Relaxed crystal structures

TcAl (P4/nmm), relaxed in r2SCAN:
{"group": "P4/nmm", "origin": 2, "cell": {"a": 3.071, "c": 5.936}, "sites": [["Tc", "2c", 0.25, 0.25, 0.1321], ["Al", "2c", 0.25, 0.25, 0.6323]]}
